Relaxed structures: Fm-3m BaO(100) on F-43m VFeSb(100)

2 cells of BaO(100) on 2 of VFeSb(100), with [010] along [001]; the film is strained by +4.0% and +4.0% in the plane and −2.2% along its normal. The learned potential PET-MAD placed the film on the substrate, for up to three pairs of terminations. DFT then relaxed up to 6 Å on each side of the interface, with the rest of the substrate held and the rest of the film rigid, and the same atoms of each slab alone.

The interface (14 Ba, 16 Fe, 14 O, 16 Sb and 16 V atoms), relaxed in r2SCAN+rVV10:
76
Lattice="4.0576 4.0576 0 -4.0576 4.0576 0 0 0 53.76" pbc="T T F"
Fe -0.001 6.089 6.6
Sb -0.007 0.325 7.524
Sb -0.006 3.736 7.525
V -1.723 6.091 7.903
V 1.704 6.089 7.904
Fe -2.034 4.061 9.142
Fe 2.025 4.059 9.142
V 0 0.003 10.525
V 0 4.06 10.525
Sb -2.029 2.031 10.621
Sb 2.028 2.03 10.621
Fe 0 2.029 12.017
Fe 0 6.086 12.017
Sb 0 0 13.452
V -2.029 2.029 13.452
V 2.029 2.029 13.452
Sb 0 4.058 13.452
Fe -2.029 4.058 14.886
Fe 2.029 4.058 14.886
V 0 0 16.321
Sb -2.029 2.029 16.321
Sb 2.029 2.029 16.321
V 0 4.058 16.321
Fe 0 2.029 17.755
Fe 0 6.086 17.755
Sb 0 0 19.19
V -2.029 2.029 19.19
V 2.029 2.029 19.19
Sb 0 4.058 19.19
Fe -2.029 4.058 20.625
Fe 2.029 4.058 20.625
V 0 0 22.059
Sb -2.029 2.029 22.059
Sb 2.029 2.029 22.059
V 0 4.058 22.059
Fe 0 2.029 23.494
Fe 0 6.086 23.494
Sb -0.004 4.072 24.883
Sb -0.004 8.102 24.878
V -2.018 2.029 25.005
V 2.011 2.029 25.005
Fe -2.037 4.062 26.372
Fe 2.03 4.062 26.372
V -0.005 0.404 27.586
V -0.005 3.656 27.596
Sb -1.72 6.088 27.969
Sb 1.711 6.088 27.969
Fe -0.006 2.059 29.116
O -0.006 2.09 30.929
Ba -2.093 4.035 31.039
Ba 2.079 4.035 31.039
O -0.007 6.564 31.366
O -1.916 4.008 33.729
O 1.895 4.003 33.728
Ba -0.006 2.069 33.764
Ba -0.007 6.054 33.775
O -0.007 2.06 36.445
Ba -2.036 4.089 36.445
Ba 2.021 4.089 36.445
O -0.007 6.117 36.445
Ba -0.007 2.06 39.142
O -2.036 4.089 39.142
O 2.021 4.089 39.142
Ba -0.007 6.117 39.142
O -0.007 2.06 41.839
Ba -2.036 4.089 41.839
Ba 2.021 4.089 41.839
O -0.007 6.117 41.839
Ba -0.003 2.065 44.556
O -2.055 4.09 44.612
O 2.002 4.09 44.612
Ba -0.003 6.122 44.556
O -0.02 2.046 47.092
O -0.02 6.103 47.092
Ba -2.041 4.088 47.2
Ba 2.017 4.088 47.2

The strained slab of Fm-3m BaO(100) alone (14 Ba and 14 O atoms), relaxed in r2SCAN+rVV10:
28
Lattice="4.0576 4.0576 0 -4.0576 4.0576 0 0 0 30.24" pbc="T T F"
Ba -1.977 4.096 7.088
Ba 2.08 4.098 7.087
O -0.295 2.065 7.201
O -0.29 6.12 7.201
Ba 0.04 2.066 9.726
O -2.067 4.094 9.67
O 1.994 4.094 9.669
Ba 0.04 6.125 9.726
O -0.01 2.064 12.429
Ba -2.038 4.093 12.429
Ba 2.019 4.093 12.429
O -0.009 6.122 12.429
Ba -0.01 2.064 15.126
O -2.038 4.093 15.126
O 2.019 4.093 15.126
Ba -0.009 6.122 15.126
O -0.01 2.064 17.823
Ba -2.038 4.093 17.823
Ba 2.019 4.093 17.823
O -0.009 6.122 17.823
Ba -0.005 2.069 20.54
Ba -0.005 6.127 20.54
O -2.058 4.094 20.596
O 2 4.094 20.596
O -0.023 2.05 23.076
O -0.023 6.107 23.076
Ba -2.043 4.092 23.183
Ba 2.015 4.092 23.183
